Relaxed structures from a DFT study of one Ti atom on free-standing pristine monolayer 1H-MoS2, at 6% biaxial tension

They can include metastable forms and reference structures, such as a clean host or a free molecule. Learned potentials proposed many of the starting structures, and made any amorphous part.

A slab (Mo27S54Ti), relaxed in r2SCAN+rVV10:
82
Lattice="15.1323 8.7367 0 -15.1323 8.7367 0 0 0 17" pbc="T T F"
S -6.743 3.892 6.498
S -3.386 3.902 6.509
S -0.001 3.89 6.536
S 3.383 3.902 6.509
S 6.74 3.892 6.498
S -11.765 6.792 6.536
S -8.409 6.801 6.502
S -5.054 6.803 6.492
S -1.687 6.791 6.502
S 1.684 6.791 6.502
S 5.051 6.803 6.492
S 8.407 6.801 6.502
S 11.763 6.792 6.536
S -10.062 9.717 6.509
S -6.716 9.711 6.493
S -3.367 9.696 6.493
S -0.001 9.689 6.498
S 3.364 9.696 6.492
S 6.713 9.71 6.492
S 10.06 9.717 6.509
S -5.04 12.618 6.502
S -1.688 12.591 6.509
S 1.686 12.591 6.509
S 5.037 12.618 6.502
S -1.698 0.98 6.577
S 1.696 0.98 6.578
S -0.001 15.513 6.577
Mo -3.445 1.989 8.023
Mo 3.442 1.988 8.023
Mo -8.414 4.857 7.997
Mo -5.067 4.875 7.998
Mo -1.698 4.871 8.011
Mo 1.695 4.871 8.011
Mo 5.065 4.875 7.998
Mo 8.411 4.857 7.997
Mo -10.067 7.77 8.011
Mo -6.724 7.772 7.994
Mo -3.371 7.766 7.993
Mo -0.001 7.76 7.997
Mo 3.368 7.765 7.993
Mo 6.721 7.772 7.993
Mo 10.065 7.77 8.011
Mo -1.69 10.649 7.998
Mo 1.688 10.649 7.998
Mo -8.379 10.686 7.998
Mo -5.042 10.673 7.994
Mo 5.039 10.672 7.993
Mo 8.377 10.686 7.998
Mo -0.001 13.497 8.023
Mo -3.371 13.569 8.012
Mo 3.369 13.569 8.011
Mo -0.001 1.975 8.054
Mo -13.423 7.749 8.054
Mo 13.421 7.749 8.053
S -1.79 1.033 9.529
S 1.788 1.034 9.532
S -6.746 3.894 9.495
S -3.405 3.931 9.505
S -0.001 3.93 9.516
S 3.402 3.93 9.505
S 6.743 3.894 9.495
S -11.73 6.772 9.516
S -8.394 6.796 9.497
S -5.054 6.809 9.494
S -1.691 6.807 9.497
S 1.688 6.807 9.497
S 5.052 6.808 9.494
S 8.392 6.796 9.497
S 11.728 6.772 9.516
S -10.028 9.719 9.505
S -6.711 9.709 9.494
S -3.371 9.693 9.494
S -0.001 9.685 9.495
S 3.369 9.693 9.494
S 6.708 9.708 9.494
S 10.026 9.719 9.505
S -5.051 12.607 9.497
S -1.703 12.561 9.505
S 1.701 12.56 9.505
S 5.049 12.607 9.497
S 0 15.408 9.53
Ti -0.001 0 10.508

A slab (Mo27S54Ti), relaxed in r2SCAN+rVV10:
82
Lattice="15.1323 8.7367 0 -15.1323 8.7367 0 0 0 17" pbc="T T F"
S -3.368 3.886 6.314
S 0.019 3.903 6.331
S 3.407 3.885 6.313
S -8.389 6.784 6.308
S -5.034 6.79 6.311
S -1.675 6.798 6.313
S 1.714 6.798 6.312
S 5.073 6.79 6.311
S 8.428 6.784 6.308
S -13.404 9.678 6.331
S -10.05 9.699 6.312
S -6.701 9.696 6.305
S -3.346 9.699 6.305
S 0.019 9.694 6.308
S 3.385 9.699 6.305
S 6.74 9.696 6.305
S 10.088 9.699 6.313
S 13.442 9.68 6.331
S -8.377 12.613 6.31
S -5.026 12.603 6.305
S -1.663 12.597 6.311
S 1.702 12.597 6.311
S 5.066 12.603 6.305
S 8.416 12.612 6.311
S -3.349 15.502 6.313
S 0.018 15.491 6.313
S 3.389 15.501 6.312
Mo 0.02 1.93 7.792
Mo -5.044 4.853 7.814
Mo -1.705 4.872 7.816
Mo 1.745 4.872 7.813
Mo 5.082 4.853 7.814
Mo 10.101 7.75 7.807
Mo -10.061 7.75 7.807
Mo -6.709 7.758 7.805
Mo -3.354 7.769 7.807
Mo 0.019 7.762 7.807
Mo 3.392 7.769 7.807
Mo 6.748 7.758 7.806
Mo -11.703 10.688 7.815
Mo -8.369 10.668 7.807
Mo -5.025 10.666 7.804
Mo -1.664 10.662 7.806
Mo 1.703 10.662 7.806
Mo 5.064 10.666 7.804
Mo 8.408 10.668 7.807
Mo 11.741 10.69 7.814
Mo -6.701 13.579 7.806
Mo -3.351 13.562 7.807
Mo 0.019 13.557 7.814
Mo 3.39 13.562 7.807
Mo 6.74 13.579 7.806
Mo -1.666 16.439 7.815
Mo 1.705 16.437 7.813
S -3.375 3.889 9.309
S 0.018 3.894 9.277
S 3.414 3.889 9.308
S -8.387 6.783 9.303
S -5.037 6.797 9.305
S -1.676 6.809 9.302
S 1.715 6.808 9.301
S 5.075 6.797 9.305
S 8.426 6.783 9.303
S -13.411 9.685 9.276
S -10.039 9.695 9.301
S -6.699 9.696 9.304
S -3.348 9.702 9.304
S 0.019 9.696 9.303
S 3.387 9.702 9.304
S 6.737 9.696 9.304
S 10.078 9.695 9.301
S 13.452 9.683 9.277
S -8.37 12.611 9.305
S -5.028 12.601 9.304
S -1.668 12.591 9.305
S 1.707 12.591 9.305
S 5.067 12.601 9.304
S 8.409 12.611 9.305
S -3.358 15.495 9.302
S 0.019 15.483 9.308
S 3.397 15.495 9.301
Ti 0.02 1.929 10.695

A slab (Mo27S54Ti, net moment 2 μB), relaxed in r2SCAN+rVV10:
82
Lattice="15.1323 8.7367 0 -15.1323 8.7367 0 0 0 17" pbc="T T F"
S -0.213 15.252 6.598
S 3.527 15.416 6.625
S -5.075 6.764 6.748
S -1.719 6.843 6.72
S 5.087 6.835 6.714
S 8.429 6.788 6.731
S 1.698 6.855 6.732
S -3.445 9.671 6.701
S -0.027 9.684 6.68
S 3.411 9.7 6.684
S 6.806 9.705 6.715
S -1.783 12.485 6.669
S 1.692 12.52 6.656
S -5.103 12.576 6.711
S 5.139 12.553 6.678
S -3.415 15.481 6.711
S -6.679 3.861 6.75
S -3.342 3.853 6.806
S 0.025 4.018 6.807
S -8.395 6.78 6.762
S -6.795 9.686 6.761
S 10.181 9.721 6.784
S -8.42 12.603 6.764
S -1.563 1.017 6.942
S 3.364 3.93 6.857
S -10.188 9.746 6.882
S -13.528 9.621 7.414
Mo 1.59 15.901 7.962
Mo 3.433 13.47 8.148
Mo 10.103 7.744 8.241
Mo -3.41 7.777 8.226
Mo -0.016 7.814 8.213
Mo 3.401 7.816 8.21
Mo 6.765 7.788 8.221
Mo -1.744 10.609 8.191
Mo 1.689 10.632 8.168
Mo -5.092 10.652 8.229
Mo 5.101 10.657 8.198
Mo -0.079 13.388 8.156
Mo -3.417 13.514 8.203
Mo 6.754 13.548 8.236
Mo -6.73 13.579 8.237
Mo -1.726 16.316 8.248
Mo -3.314 1.935 8.343
Mo -5.039 4.843 8.273
Mo -1.706 4.978 8.272
Mo 1.686 5.013 8.301
Mo 5.094 4.953 8.258
Mo -10.072 7.709 8.273
Mo -6.738 7.744 8.259
Mo -8.427 10.676 8.299
Mo 8.454 10.666 8.254
Mo 3.422 2.16 8.525
Mo -0.04 2.335 8.528
Ti -14.408 8.821 9.591
S 1.695 12.531 9.643
S 8.418 6.791 9.732
S -1.722 6.911 9.739
S 1.699 6.949 9.746
S 5.092 6.888 9.734
S -3.413 9.69 9.724
S -0.013 9.721 9.694
S 3.39 9.731 9.694
S 6.761 9.706 9.73
S -1.749 12.497 9.69
S -5.071 12.583 9.73
S 5.071 12.563 9.707
S -0.102 15.26 9.705
S -3.407 15.43 9.731
S 3.315 15.396 9.655
S -3.356 3.916 9.786
S 6.744 3.912 9.764
S 3.467 4.187 9.837
S -8.401 6.743 9.755
S -5.056 6.79 9.756
S -10.058 9.672 9.845
S -6.737 9.689 9.763
S 10.112 9.68 9.774
S 8.419 12.598 9.759
S -0.071 4.272 9.881
S 13.554 9.584 9.881
S 1.775 1.9 10.402

A slab (Mo27S54Ti, net moment 2 μB), relaxed in r2SCAN+rVV10:
82
Lattice="15.1323 8.7367 0 -15.1323 8.7367 0 0 0 17" pbc="T T F"
S -0.011 4.221 6.936
S -1.912 12.531 6.934
S 5.339 12.472 6.928
S 1.595 1.374 6.959
S -6.574 3.836 6.99
S -3.282 3.897 7.008
S 6.653 3.868 6.999
S 3.349 4.032 7.006
S -8.316 6.743 7.008
S 11.595 6.701 6.95
S -5.014 6.789 6.995
S 8.354 6.757 6.992
S -1.69 6.94 6.988
S 5.035 6.854 6.993
S 1.691 6.961 6.989
S -10.175 9.689 7.018
S -6.79 9.684 6.999
S -3.437 9.714 6.995
S 6.821 9.659 6.996
S 10.164 9.677 7.006
S 0.008 9.809 6.999
S 3.386 9.781 6.999
S -5.179 12.571 6.987
S 1.69 12.778 7.045
S 3.598 15.284 6.976
S -0.175 15.413 6.989
S -1.567 0.936 7.06
Mo -3.283 1.932 8.501
Mo 3.326 2.109 8.5
Mo -0.021 2.424 8.501
Mo -8.233 4.767 8.5
Mo -4.958 4.847 8.501
Mo 8.321 4.823 8.501
Mo 5.024 4.93 8.501
Mo -1.665 5.035 8.501
Mo 1.67 5.063 8.5
Mo -10.006 7.69 8.5
Mo -6.691 7.744 8.501
Mo 10.029 7.71 8.502
Mo -3.385 7.811 8.5
Mo 6.733 7.75 8.501
Mo -0.002 7.897 8.5
Mo 3.377 7.864 8.5
Ti -14.659 8.663 8.5
Mo 5.164 10.634 8.5
Mo 8.505 10.642 8.501
Mo -8.479 10.658 8.501
Mo -5.134 10.66 8.501
Mo -1.762 10.684 8.5
Mo 1.702 10.753 8.499
Mo -0.379 13.438 8.499
Mo 3.814 13.37 8.499
Mo -3.526 13.522 8.501
Mo 1.75 14.863 8.499
Mo -1.952 16.338 8.501
S -1.567 0.936 9.942
S 1.595 1.373 10.042
S -6.574 3.837 10.012
S -3.282 3.897 9.994
S 6.652 3.868 10.003
S 3.349 4.032 9.995
S -8.317 6.743 9.993
S -5.014 6.789 10.007
S 8.354 6.757 10.011
S -1.69 6.941 10.012
S 5.035 6.854 10.009
S 1.69 6.961 10.011
S -10.175 9.689 9.982
S -6.79 9.684 10.003
S -3.436 9.714 10.006
S 6.82 9.66 10.006
S 10.164 9.677 9.997
S 0.009 9.809 10
S 3.385 9.782 10
S -5.179 12.571 10.015
S 1.69 12.778 9.953
S 3.597 15.284 10.022
S -0.174 15.412 10.011
S -0.011 4.221 10.065
S 11.596 6.701 10.052
S -1.91 12.531 10.066
S 5.338 12.473 10.072

A slab (Mo27S54Ti, net moment 2 μB), relaxed in r2SCAN+rVV10:
82
Lattice="15.1323 8.7367 0 -15.1323 8.7367 0 0 0 17" pbc="T T F"
S -1.644 1.172 6.659
S -6.724 3.892 6.664
S 0.029 3.923 6.718
S 3.359 3.867 6.71
S -3.368 3.971 6.661
S -11.766 6.797 6.743
S -8.392 6.795 6.676
S -5.04 6.828 6.674
S -1.675 6.823 6.689
S 1.679 6.8 6.691
S 5.018 6.774 6.674
S 8.328 6.755 6.661
S -10.088 9.705 6.706
S -6.731 9.706 6.691
S -3.352 9.718 6.71
S 0.002 9.707 6.706
S 3.37 9.693 6.676
S 6.718 9.701 6.664
S 10.075 9.714 6.672
S -8.428 12.599 6.689
S -5.064 12.574 6.718
S 1.681 12.615 6.743
S 5.051 12.615 6.681
S -3.519 15.398 6.659
S -13.437 9.678 6.773
S -1.649 12.621 6.773
S -0.089 15.582 6.977
Mo 13.044 8 8.039
Mo 0.051 2.022 8.239
Mo -3.382 2.056 8.159
Mo 5.035 4.846 8.193
Mo -8.391 4.85 8.172
Mo -5.051 4.893 8.168
Mo -1.68 4.903 8.193
Mo 1.695 4.881 8.209
Mo 9.979 7.724 8.159
Mo -10.04 7.759 8.202
Mo -6.72 7.769 8.182
Mo -3.361 7.777 8.193
Mo 0.004 7.772 8.199
Mo 3.363 7.759 8.182
Mo 6.687 7.751 8.168
Mo 1.711 10.638 8.202
Mo -11.745 10.678 8.233
Mo -8.41 10.67 8.199
Mo -5.061 10.652 8.209
Mo -1.669 10.656 8.232
Mo 5.054 10.666 8.172
Mo 8.396 10.684 8.162
Mo -3.408 13.504 8.239
Mo -6.767 13.564 8.193
Mo 3.406 13.564 8.214
Mo -13.36 7.754 8.314
Mo 0.055 13.516 8.313
S 10.07 9.717 9.627
S -1.706 1.139 9.716
S -6.719 3.884 9.664
S 3.375 3.896 9.711
S 6.704 3.871 9.699
S -3.389 3.958 9.674
S 0.011 3.962 9.716
S 11.612 6.732 9.716
S -11.631 6.768 9.73
S -8.369 6.778 9.687
S -5.048 6.81 9.683
S -1.682 6.819 9.699
S 1.692 6.815 9.7
S 5.029 6.79 9.683
S 8.328 6.779 9.674
S -10.058 9.698 9.712
S -6.738 9.688 9.7
S -3.369 9.689 9.711
S 0.022 9.685 9.711
S 3.396 9.682 9.687
S 6.727 9.701 9.664
S 1.774 12.512 9.73
S -5.107 12.569 9.716
S 5.088 12.594 9.687
S 1.727 1 9.755
S -1.684 12.564 9.755
S 0.495 15.245 10.093
Ti -1.434 16.36 10.341

A slab (Mo27S54Ti), relaxed in r2SCAN+rVV10:
82
Lattice="15.1323 8.7367 0 -15.1323 8.7367 0 0 0 17" pbc="T T F"
S 0.006 3.959 6.649
S -11.7 6.763 6.648
S 1.704 0.985 6.651
S -1.715 1.158 6.652
S -3.395 3.92 6.699
S 3.364 3.895 6.651
S 6.722 3.882 6.668
S -8.385 6.778 6.659
S -5.044 6.801 6.675
S -1.688 6.816 6.675
S 1.676 6.824 6.659
S 5.03 6.796 6.661
S 8.404 6.802 6.729
S -10.077 9.704 6.65
S -6.732 9.696 6.661
S -3.364 9.704 6.692
S -0.01 9.714 6.694
S 3.367 9.706 6.675
S 6.721 9.709 6.691
S -5.041 12.616 6.729
S 1.697 12.574 6.699
S 5.058 12.604 6.675
S 8.407 12.608 6.694
S 0.147 15.41 6.651
S 10.068 9.681 6.756
S -1.715 12.617 6.756
S 11.84 6.837 6.952
Mo 13.805 7.97 8.028
Mo 0.037 2.038 8.141
Mo -13.349 7.751 8.14
Mo -3.422 2.023 8.223
Mo 3.376 1.95 8.15
Mo 8.368 4.832 8.2
Mo -8.403 4.851 8.177
Mo -5.059 4.882 8.193
Mo -1.687 4.893 8.178
Mo 1.688 4.89 8.153
Mo 5.03 4.853 8.158
Mo -10.054 7.755 8.153
Mo -6.728 7.761 8.167
Mo -3.368 7.769 8.183
Mo -0.001 7.772 8.178
Mo 3.356 7.767 8.167
Mo 6.677 7.762 8.187
Mo -5.073 10.639 8.187
Mo -8.415 10.668 8.158
Mo -1.691 10.653 8.217
Mo 1.698 10.652 8.193
Mo 5.043 10.673 8.183
Mo 8.379 10.683 8.216
Mo 0.041 13.5 8.223
Mo 3.393 13.567 8.178
Mo 9.994 7.763 8.301
Mo -3.413 13.512 8.301
S 1.71 0.988 9.626
S -1.66 1.127 9.696
S -6.742 3.901 9.695
S 0.026 3.943 9.656
S 3.359 3.888 9.651
S 6.685 3.86 9.673
S -3.379 3.959 9.701
S -11.705 6.788 9.656
S -8.396 6.793 9.669
S -5.056 6.815 9.685
S -1.681 6.812 9.682
S 1.685 6.806 9.669
S 5.007 6.781 9.673
S 8.269 6.773 9.717
S -10.086 9.702 9.651
S -6.757 9.683 9.673
S -3.384 9.682 9.696
S 0.007 9.685 9.695
S 3.373 9.688 9.685
S 6.692 9.702 9.696
S 10.038 9.741 9.74
S -5.133 12.513 9.717
S -1.678 12.561 9.74
S 1.739 12.568 9.701
S 5.058 12.612 9.682
S 0.147 15.474 9.696
S 11.27 6.508 10.082
Ti 13.201 7.622 10.352

A slab (Mo27S54Ti, net moment 2 μB), relaxed in r2SCAN+rVV10:
82
Lattice="15.1323 8.7367 0 -15.1323 8.7367 0 0 0 17" pbc="T T F"
S -1.682 1.31 6.746
S -6.73 3.893 6.903
S 3.365 3.893 6.903
S 6.715 3.876 6.912
S -3.4 3.979 6.871
S 0.035 3.979 6.871
S -11.728 6.782 6.936
S -8.387 6.789 6.897
S -5.042 6.832 6.901
S -1.682 6.837 6.908
S 1.677 6.832 6.901
S 5.022 6.789 6.897
S 8.363 6.782 6.936
S -13.4 9.691 6.915
S -10.078 9.708 6.907
S -6.733 9.705 6.911
S -3.352 9.728 6.945
S -0.013 9.728 6.945
S 3.368 9.705 6.911
S 6.713 9.708 6.907
S 10.036 9.691 6.915
S 5.052 12.612 6.912
S -5.051 12.597 6.971
S 1.686 12.597 6.971
S -3.49 15.445 6.996
S 0.125 15.445 6.996
S -1.683 12.642 7.059
Mo 13.45 7.959 7.861
Mo 3.377 1.951 8.409
Mo -3.435 2.052 8.352
Mo 0.07 2.052 8.352
Mo 8.363 4.83 8.435
Mo -8.396 4.853 8.406
Mo -5.054 4.901 8.398
Mo -1.682 4.895 8.389
Mo 1.689 4.901 8.398
Mo 5.031 4.854 8.405
Mo -10.041 7.76 8.409
Mo -6.725 7.767 8.408
Mo -3.367 7.78 8.422
Mo 0.002 7.78 8.422
Mo 3.36 7.767 8.408
Mo 6.677 7.76 8.409
Mo -5.072 10.644 8.438
Mo 1.707 10.644 8.438
Mo -8.415 10.672 8.412
Mo 5.05 10.672 8.412
Mo 8.391 10.688 8.409
Mo 3.405 13.566 8.436
Mo -13.347 7.76 8.472
Mo 9.982 7.76 8.472
Mo -1.682 10.668 8.486
Mo -3.437 13.512 8.566
Mo 0.072 13.512 8.566
S 13.45 9.704 9.666
S 1.696 1.007 9.901
S -6.722 3.897 9.904
S -3.378 3.935 9.884
S 0.013 3.936 9.884
S 3.357 3.897 9.904
S 6.687 3.869 9.922
S -11.651 6.788 9.932
S -8.381 6.787 9.912
S -5.05 6.813 9.916
S -1.683 6.803 9.914
S 1.685 6.813 9.916
S 5.016 6.787 9.912
S 8.287 6.788 9.931
S -10.08 9.708 9.91
S -6.755 9.683 9.924
S 3.39 9.683 9.924
S 6.716 9.708 9.91
S 10.071 9.743 9.901
S 5.08 12.605 9.923
S -3.382 9.683 9.951
S 0.017 9.683 9.951
S -5.146 12.517 9.969
S 1.781 12.516 9.969
S -1.683 12.57 10.031
Ti -1.683 16.11 10.12
S 11.298 6.538 10.254
S 0.469 15.275 10.254

A slab (Mo27S54Ti, net moment 2 μB), relaxed in r2SCAN+rVV10:
82
Lattice="15.1323 8.7367 0 -15.1323 8.7367 0 0 0 17" pbc="T T F"
S -1.665 1.171 6.625
S 0.349 15.488 6.598
S 1.761 1.031 6.654
S 3.343 3.93 6.682
S 6.664 3.868 6.73
S 0.008 3.999 6.676
S -8.335 6.743 6.699
S -11.602 6.775 6.667
S -5.003 6.785 6.745
S -1.688 6.848 6.747
S 4.986 6.814 6.712
S 1.64 6.868 6.712
S -10.056 9.697 6.678
S -6.749 9.653 6.718
S 3.356 9.731 6.729
S 1.751 12.601 6.709
S 5.11 12.591 6.709
S -3.357 3.902 6.76
S -3.349 9.742 6.803
S 6.745 9.705 6.762
S -0.061 9.783 6.781
S -5.175 12.575 6.805
S 8.459 12.571 6.759
S 8.362 6.773 6.855
S 10.103 9.602 6.882
S -1.783 12.701 6.941
S -3.249 15.513 7.418
Mo -1.113 16.727 7.961
Mo 0.067 2.064 8.146
Mo 3.397 1.973 8.165
Mo -8.361 4.827 8.227
Mo -1.661 4.901 8.233
Mo 1.669 4.915 8.195
Mo 4.979 4.864 8.208
Mo -9.998 7.747 8.188
Mo -6.713 7.721 8.223
Mo -13.235 7.8 8.154
Mo 3.321 7.79 8.219
Mo -8.442 10.641 8.21
Mo 1.692 10.703 8.239
Mo 5.055 10.681 8.235
Mo 0.185 13.645 8.247
Mo 3.456 13.582 8.201
Mo -3.324 1.987 8.272
Mo 8.264 4.779 8.299
Mo -5.02 4.855 8.256
Mo -3.357 7.777 8.27
Mo -0.015 7.815 8.251
Mo 6.612 7.76 8.257
Mo -5.14 10.596 8.269
Mo -1.703 10.725 8.341
Mo 8.417 10.662 8.297
Mo 9.865 7.708 8.525
Mo -3.686 13.363 8.526
S 1.75 1.029 9.641
Ti -2.116 15.148 9.593
S -1.542 1 9.654
S 6.581 3.822 9.744
S 0.034 3.937 9.705
S 3.326 3.896 9.691
S -11.63 6.799 9.688
S -8.367 6.761 9.722
S 1.662 6.828 9.727
S 4.936 6.791 9.732
S -6.807 9.617 9.737
S -10.095 9.691 9.691
S 3.359 9.72 9.73
S 1.791 12.633 9.73
S 5.089 12.616 9.728
S 0.287 15.58 9.704
S -6.705 3.883 9.761
S -3.322 3.918 9.753
S 8.087 6.733 9.837
S -5.035 6.789 9.753
S -1.67 6.818 9.756
S -3.397 9.698 9.783
S 0.009 9.744 9.771
S 6.689 9.71 9.762
S 10.103 9.752 9.843
S -5.347 12.366 9.878
S -1.628 12.774 9.88
S 10.917 6.413 10.402

A slab (Mo27S54Ti, net moment 2 μB), relaxed in r2SCAN+rVV10:
82
Lattice="15.1323 8.7367 0 -15.1323 8.7367 0 0 0 17" pbc="T T F"
S -1.895 12.339 6.598
S 1.845 12.504 6.625
S -3.401 3.931 6.719
S 0.016 3.943 6.73
S 3.406 3.923 6.713
S -5.127 6.758 6.7
S -1.708 6.772 6.679
S 1.73 6.788 6.683
S 5.125 6.794 6.714
S -3.465 9.572 6.668
S 0.011 9.608 6.655
S 3.457 9.642 6.677
S -6.785 9.664 6.71
S 6.772 9.686 6.749
S -8.385 12.613 6.73
S -5.097 12.568 6.71
S 8.376 12.589 6.747
S -1.657 1.106 6.806
S -8.476 6.774 6.76
S 8.5 6.809 6.782
S -10.101 9.691 6.763
S 10.109 9.678 6.804
S 5.056 12.605 6.761
S 1.683 1.019 6.856
S -3.244 15.578 6.941
S 3.262 15.571 6.882
S -0.077 15.444 7.418
Mo -0.091 12.987 7.962
Mo 1.752 10.558 8.148
Mo -5.091 4.865 8.224
Mo -1.698 4.902 8.211
Mo 1.72 4.904 8.209
Mo 5.084 4.877 8.22
Mo -6.773 7.739 8.228
Mo -3.425 7.697 8.189
Mo 0.008 7.72 8.166
Mo 3.42 7.745 8.197
Mo -1.761 10.474 8.155
Mo -5.099 10.601 8.202
Mo 5.073 10.636 8.235
Mo -8.411 10.666 8.236
Mo -3.409 13.403 8.248
Mo -6.711 13.568 8.24
Mo 3.413 2.041 8.258
Mo -3.388 2.065 8.27
Mo 0.005 2.102 8.299
Mo -10.109 7.764 8.298
Mo 6.773 7.754 8.253
Mo 10.137 7.76 8.341
Mo 8.412 10.667 8.271
Mo 3.38 13.533 8.273
Mo 6.713 13.568 8.258
Mo -13.392 7.986 8.525
Mo 13.412 8.16 8.527
S 0.014 9.619 9.642
Ti -0.958 14.644 9.594
S -3.403 3.998 9.737
S 0.018 4.037 9.744
S 3.411 3.977 9.733
S -5.095 6.778 9.723
S -1.694 6.809 9.692
S 1.709 6.819 9.692
S 5.08 6.795 9.728
S -3.43 9.584 9.689
S -6.753 9.67 9.729
S 3.39 9.651 9.706
S -1.785 12.346 9.704
S -5.089 12.517 9.73
S 1.634 12.485 9.655
S -8.396 12.616 9.731
S 1.785 1.277 9.837
S -8.418 6.777 9.762
S 8.431 6.768 9.772
S -10.07 9.737 9.763
S 6.738 9.685 9.757
S 10.095 9.741 9.784
S 5.051 12.567 9.754
S 8.395 12.615 9.754
S 3.392 15.496 9.844
S -1.752 1.36 9.879
S -3.26 15.409 9.881
S 0.094 16.461 10.402

A slab (Mo27S54Ti, net moment 2 μB), relaxed in r2SCAN+rVV10:
82
Lattice="15.1323 8.7367 0 -15.1323 8.7367 0 0 0 17" pbc="T T F"
S -1.682 1.235 6.917
S -5.274 12.488 6.916
S 1.909 12.488 6.914
S 1.676 0.995 7.005
S 6.641 3.848 6.991
S -6.7 3.887 6.993
S 3.336 3.887 6.994
S -3.375 3.971 6.992
S 0.01 3.972 6.992
S -8.417 6.771 6.993
S -5.062 6.815 6.993
S -1.682 6.833 6.997
S 1.697 6.815 6.993
S 5.052 6.771 6.993
S 8.387 6.779 7.004
S 11.738 6.814 7.017
S -10.123 9.688 6.997
S -6.798 9.653 6.991
S -3.387 9.698 7.003
S 0.022 9.698 7.003
S 3.434 9.652 6.99
S 6.759 9.688 6.997
S 10.091 9.731 7.004
S -1.683 12.585 7.016
S 5.127 12.585 6.991
S 0.03 15.55 7.017
S 3.381 15.517 7.004
Mo 3.343 1.951 8.501
Mo -3.365 2.058 8.501
Mo -0.001 2.059 8.502
Mo -8.37 4.837 8.499
Mo 5.005 4.837 8.5
Mo 8.304 4.795 8.5
Mo -5.049 4.895 8.5
Mo -1.683 4.917 8.501
Mo 1.684 4.895 8.5
Mo -10.09 7.745 8.5
Mo -6.76 7.742 8.5
Mo 3.395 7.742 8.5
Mo 6.725 7.745 8.5
Mo -13.411 7.789 8.5
Mo -3.382 7.777 8.499
Mo 0.017 7.777 8.5
Mo 10.046 7.789 8.501
Mo 13.451 8.239 8.501
Mo -8.463 10.647 8.5
Mo -5.146 10.619 8.5
Mo -1.683 10.631 8.499
Mo 1.782 10.619 8.498
Mo 5.098 10.647 8.499
Mo 8.424 10.688 8.5
Mo -3.774 13.354 8.5
Mo 0.409 13.353 8.499
Mo 3.463 13.532 8.499
Ti -1.683 14.561 8.5
S 1.677 0.995 9.997
S 6.641 3.848 10.009
S -6.701 3.888 10.006
S 3.336 3.887 10.007
S -3.376 3.972 10.009
S 0.01 3.973 10.01
S -8.417 6.771 10.006
S -5.062 6.815 10.006
S -1.683 6.834 10.003
S 1.697 6.816 10.006
S 5.052 6.771 10.006
S 8.386 6.779 9.996
S 11.738 6.813 9.984
S -10.123 9.688 10.003
S -6.798 9.653 10.008
S -3.386 9.698 9.996
S 0.022 9.699 9.995
S 3.433 9.653 10.007
S 6.758 9.688 10.003
S 10.09 9.732 9.997
S -1.683 12.584 9.983
S 5.126 12.585 10.007
S 0.03 15.548 9.984
S 3.381 15.516 9.996
S -1.683 1.235 10.086
S -5.274 12.488 10.084
S 1.909 12.487 10.083

A slab (Mo27S54Ti, net moment 2 μB), relaxed in r2SCAN+rVV10:
82
Lattice="15.1323 8.7367 0 -15.1323 8.7367 0 0 0 17" pbc="T T F"
S -3.344 4.212 6.928
S 8.213 6.642 6.935
S 1.969 12.442 6.935
S -5.214 12.518 6.949
S -1.778 1.298 6.978
S 3.309 3.84 6.999
S -6.651 3.866 7
S -0.001 3.988 7.008
S 5.012 6.729 6.995
S 11.576 6.705 6.989
S -8.362 6.759 6.992
S 1.691 6.826 6.994
S -5.039 6.903 6.994
S -1.647 6.951 6.989
S -13.51 9.642 7.018
S 3.485 9.628 6.988
S 10.23 9.638 7.047
S -10.138 9.653 6.998
S -6.786 9.682 6.99
S 6.818 9.665 7
S -3.353 9.79 7.004
S 0.052 9.772 7.007
S -8.517 12.528 6.987
S 5.192 12.545 6.989
S 0.307 15.256 6.957
S 3.486 15.446 7.006
S -1.655 12.738 7.059
Mo -0.024 2.051 8.501
Mo -3.327 2.444 8.5
Mo -8.315 4.818 8.5
Mo 4.983 4.786 8.501
Mo 1.679 4.896 8.5
Mo -5.023 4.981 8.5
Mo -1.671 5.048 8.5
Mo 9.765 7.515 8.501
Mo -10.033 7.711 8.5
Mo 3.389 7.725 8.5
Mo 6.689 7.694 8.501
Mo -6.736 7.781 8.5
Mo 0.037 7.845 8.499
Mo -3.346 7.87 8.499
Mo 12.065 8.646 8.5
Mo -11.824 10.627 8.5
Mo -8.477 10.621 8.5
Mo 1.846 10.602 8.5
Mo 5.156 10.612 8.5
Mo -5.124 10.656 8.5
Mo 8.482 10.66 8.501
Mo -1.651 10.754 8.499
Mo 0.409 13.332 8.499
Mo -3.642 13.44 8.501
Mo -6.868 13.484 8.501
Mo 3.538 13.476 8.5
Ti -1.509 15.007 8.5
Mo 1.808 16.388 8.5
S -1.655 12.736 9.941
S -1.777 1.297 10.024
S 3.309 3.84 10.002
S -6.651 3.867 10.001
S -0.001 3.989 9.993
S 5.012 6.729 10.006
S 11.578 6.704 10.011
S -8.361 6.759 10.008
S 1.69 6.826 10.006
S -5.038 6.903 10.005
S -1.648 6.951 10.01
S -13.51 9.642 9.983
S 3.484 9.628 10.012
S 10.231 9.639 9.955
S -10.138 9.652 10.003
S -6.786 9.682 10.01
S 6.818 9.665 10.002
S -3.352 9.79 9.995
S 0.051 9.772 9.992
S -8.517 12.528 10.014
S 5.192 12.546 10.011
S 0.305 15.256 10.041
S 3.485 15.446 9.994
S -3.344 4.212 10.072
S 8.214 6.642 10.068
S 1.968 12.441 10.065
S -5.214 12.517 10.052
